Relaxed surfaces of Ga2Ti2O7 (P21/c)

Miller indices refer to the conventional cell with roughly a = 5.3 Å, b = 10.0 Å, c = 5.6 Å, beta = 99.6°. A slab's termination, or an adsorbate's site, needn't be the most stable one. Unless it was free, the lattice is the bulk crystal's, which may come from another functional.

A (001) slab (16 Ga, 56 O and 16 Ti atoms), relaxed in r2SCAN with the first 38 atoms held:
88
Lattice="9.8133 0 0 0 10.4153 0 0 0 25.7478" pbc="T T F"
O 2.197 1.034 11.01
Ga 7.978 4.009 11.017
O 9.803 4.124 10.971
O 2.197 6.242 11.01
Ga 7.978 9.216 11.017
O 9.803 9.331 10.971
Ti 6.052 1.419 11.109
Ti 6.052 6.627 11.109
Ti 1.146 5.01 11.943
Ti 1.146 10.218 11.943
O 7.104 0.187 12.042
Ga 3.071 2.421 12.034
O 7.104 5.395 12.042
Ga 3.071 7.628 12.034
O 4.896 2.305 12.081
O 4.896 7.513 12.081
O 7.682 3.039 12.742
O 7.682 8.246 12.742
O 0 0.814 12.874
O 0 6.022 12.874
O 2.131 3.797 13.006
O 2.131 9.005 13.006
O 2.709 1.441 13.706
Ga 6.742 4.416 13.714
O 4.917 4.531 13.667
O 2.709 6.649 13.706
Ga 6.742 9.623 13.714
O 4.917 9.738 13.667
Ti 8.668 1.826 13.805
Ti 8.668 7.034 13.805
Ti 3.761 0.21 14.639
Ti 3.761 5.417 14.639
O 7.616 0.595 14.738
Ga 1.835 2.828 14.73
O 7.616 5.802 14.738
Ga 1.835 8.035 14.73
O 0.01 2.713 14.777
O 0.01 7.92 14.777
O 8.288 5.022 6.842
O 7.603 7.619 7.439
O 7.564 2.272 7.452
Ga 7.031 4.018 7.724
O 5.225 3.998 7.887
O 4.978 9.057 8.029
Ti 8.53 6.241 8.124
O 2.824 0.645 8.276
O 2.991 5.877 8.263
Ga 6.711 8.791 8.411
Ti 8.325 1.492 8.797
O 0.286 6.878 8.764
O 0.221 1.909 8.952
Ti 3.991 4.622 9.01
Ti 3.819 9.849 9.114
O 7.718 10.184 9.2
Ga 1.979 1.874 9.309
Ga 1.984 7 9.283
O 7.631 5.014 9.362
O 2.939 3.309 10.023
O 4.99 0.392 10.14
O 6.976 7.925 10.125
O 2.823 8.523 10.091
O 7.354 2.428 10.177
O 4.953 5.566 10.208
O 4.86 1.27 15.539
O 2.459 4.409 15.571
O 4.823 6.444 15.608
O 2.837 9.326 15.623
O 6.874 3.527 15.725
O 6.99 8.728 15.657
O 2.183 1.822 16.386
Ga 7.835 4.962 16.439
O 2.095 7.068 16.548
Ga 7.829 10.252 16.465
Ti 5.994 7.402 16.634
Ti 5.823 2.215 16.738
O 9.592 4.927 16.796
Ti 1.488 5.344 16.95
O 9.527 10.374 16.984
Ga 3.102 8.46 17.336
O 6.823 0.959 17.484
O 6.989 6.191 17.472
Ti 1.283 0.595 17.624
O 4.835 8.194 17.719
O 4.588 2.838 17.861
Ga 2.782 2.818 18.024
O 2.25 4.565 18.296
O 2.211 9.633 18.309
O 1.526 1.815 18.906

A (100) slab (12 Ga, 42 O and 12 Ti atoms), relaxed in r2SCAN:
66
Lattice="5.4532 0 0 0 9.8133 0 0 0 29.4372" pbc="T T F"
O 2.144 0.002 7.578
O 5.366 2.073 7.616
O 2.639 2.834 7.616
O 4.87 4.905 7.578
Ti 1.499 1.571 8.261
Ti 4.226 3.335 8.261
Ga 4.564 6.214 8.74
Ga 1.837 8.506 8.74
O 0.865 6.913 9.104
O 3.592 7.807 9.104
O 3.323 5.181 9.693
O 0.596 9.538 9.693
O 1.707 2.113 10.069
O 4.434 2.794 10.069
Ti 1.901 5.948 10.438
Ti 4.628 8.772 10.438
O 3.486 0.125 11.006
O 0.759 4.782 11.006
Ga 3.233 1.928 11.221
Ga 0.506 2.978 11.221
O 2.452 7.046 11.84
O 5.179 7.674 11.84
O 4.826 2.146 12.511
O 2.1 2.76 12.511
Ga 4.026 6.755 13.049
Ga 1.299 7.965 13.049
O 4.077 4.926 13.052
O 1.35 9.794 13.052
Ti 0.279 1.148 13.822
Ti 3.005 3.759 13.822
O 0.101 7.083 14.261
O 2.828 7.637 14.261
O 4.676 0 14.719
O 1.949 4.907 14.719
O 1.07 2.176 15.176
O 3.797 2.731 15.176
Ti 0.893 6.055 15.615
Ti 3.619 8.665 15.615
O 2.548 0.019 16.385
Ga 2.599 1.849 16.388
Ga 5.325 3.058 16.388
O 5.274 4.887 16.385
O 1.798 7.053 16.926
O 4.525 7.667 16.926
O 4.172 2.139 17.597
O 1.446 2.768 17.597
Ga 3.392 6.835 18.216
Ga 0.665 7.885 18.216
O 3.139 5.032 18.431
O 0.412 9.688 18.431
Ti 4.723 1.041 18.999
Ti 1.997 3.865 18.999
O 4.917 7.02 19.368
O 2.191 7.7 19.368
O 3.302 0.275 19.744
O 0.575 4.632 19.744
O 0.306 2.006 20.333
O 3.033 2.9 20.333
Ga 2.061 1.308 20.697
Ga 4.788 3.599 20.697
Ti 5.125 6.478 21.176
Ti 2.399 8.242 21.176
O 1.259 6.98 21.821
O 3.985 7.74 21.821
O 4.481 4.909 21.859
O 1.754 9.811 21.859

A (120) slab (12 Ga, 42 O and 12 Ti atoms), relaxed in r2SCAN with the first 24 atoms held:
66
Lattice="5.4532 0 0 1.5552 14.2254 0 0 0 25.0439" pbc="T T F"
O 4.421 2.571 10.589
O 3.365 8.613 10.902
Ti 5.353 10.674 11.098
O 6.092 8.966 11.273
O 2.943 4.874 11.416
O 6.447 12.001 11.431
Ga 4.872 7.481 11.481
O 3.302 0.207 12.044
Ti 5.159 2.314 12.287
Ga 2.146 8.334 12.375
O 0.576 0.651 12.51
O 0.778 3.728 12.522
O 0.979 6.805 12.534
O 4.282 10.841 12.522
Ga 6.418 13.347 12.668
Ti 1.849 5.142 12.757
O 3.706 7.249 13
O 4.065 2.582 13.628
O 2.116 9.68 13.613
Ga 3.691 14.2 13.563
O 2.472 12.715 13.771
Ti 3.21 11.007 13.946
O 5.198 13.068 14.142
O 2.588 4.885 14.454
O 5.764 12.824 7.467
O 2.66 12.41 7.718
O 0.187 1.574 7.824
Ga 1.236 11.253 8.045
O 2.088 9.716 8.223
O 4.167 7.367 8.273
Ti 1.711 14.122 8.33
Ga 4.275 12.61 8.514
O 4.211 4.291 8.59
O 1.249 4.489 8.751
Ti 5.349 5.98 8.813
Ga 5.6 3.007 9.028
O 1.457 7.077 8.968
Ti 2.765 8.227 9.039
O 5.063 11.078 9.254
O 3.453 14.054 9.378
O 4.471 0.031 9.681
Ga 2.784 4.101 9.749
O 1.881 2.397 10.048
Ti 3.027 0.985 10.392
O 4.979 6.003 10.489
O 2.03 1.453 14.555
Ti 3.981 6.471 14.652
O 5.127 5.059 14.996
Ga 4.225 3.354 15.295
O 2.537 7.425 15.363
O 5.11 7.627 15.666
O 3.501 10.603 15.789
Ga 1.408 4.449 16.016
Ti 5.799 13.454 16.004
O 0.098 0.378 16.075
Ti 1.66 1.476 16.231
O 5.759 2.967 16.293
O 2.797 3.164 16.454
Ga 4.288 9.071 16.53
Ti 1.399 7.559 16.714
O 2.841 0.089 16.771
O 6.475 11.965 16.821
Ga 1.874 10.428 16.999
O 1.368 5.882 17.22
O 5.904 9.271 17.326
O 2.799 8.857 17.577

A (011) slab (12 Ga, 42 O and 12 Ti atoms), relaxed in r2SCAN:
66
Lattice="5.2077 0 0 -0.8142 11.1971 0 0 0 29.5345" pbc="T T F"
O 5.067 0.832 7.098
O 0.661 9.369 7.908
Ti 0.179 11.062 8.151
Ga 4.009 1.409 8.417
O 1.542 3.592 8.575
O 2.373 0.809 8.738
O 2.603 7.279 8.93
Ga 1.296 8.425 9.304
O 4.231 2.753 9.623
O -0.201 5.671 9.559
O 4.178 11.141 9.605
Ti 0.529 3.992 9.789
Ti 3.84 6.877 10.159
O -0.162 8.308 10.504
O 2.132 9.303 10.878
Ga 3.089 2.563 11.088
Ti 3.413 10.618 11.177
O 1.647 3.686 11.39
O 2.997 6.373 11.645
O 3.369 0.868 11.671
O 4.113 3.681 12.213
Ga 0.785 8.848 12.159
O -0.533 10.198 12.48
Ga 2.728 4.946 12.685
O 0.671 7.244 13.031
O 1.135 1.669 13.12
Ti 0.243 3.159 13.422
O 1.712 9.88 13.623
Ga 1.203 0.026 13.903
O 1.352 4.586 13.958
O 3.722 5.447 14.313
Ti -0.169 6.764 14.497
O 4.393 2.597 14.767
O 3.986 8.195 14.767
Ti 2.934 9.626 15.038
O 4.251 10.944 15.221
O 2.227 0.607 15.576
Ga 2.376 5.167 15.631
O 1.053 6.51 15.911
Ti 3.336 2.035 16.113
O 2.444 3.524 16.415
O 2.094 9.147 16.503
Ga 0.851 0.248 16.849
O 3.298 6.192 17.054
O 4.674 1.512 17.322
Ga 1.98 7.542 17.376
O 0.21 4.325 17.864
O -0.232 10.017 17.89
O 1.932 1.507 18.145
Ga 0.49 2.63 18.447
Ti 4.559 5.773 18.357
O 0.633 7.087 18.657
O 2.927 8.082 19.031
Ti 4.133 9.513 19.375
Ti 3.05 1.202 19.745
O 4.556 2.44 19.911
O 3.794 5.25 19.929
O 2.966 10.719 19.975
Ga 1.469 7.965 20.231
O 0.162 9.111 20.604
O 1.206 4.384 20.797
O 2.038 1.601 20.96
Ga 4.778 3.785 21.117
Ti 2.586 5.328 21.383
O 2.104 7.022 21.626
O 3.719 4.361 22.436
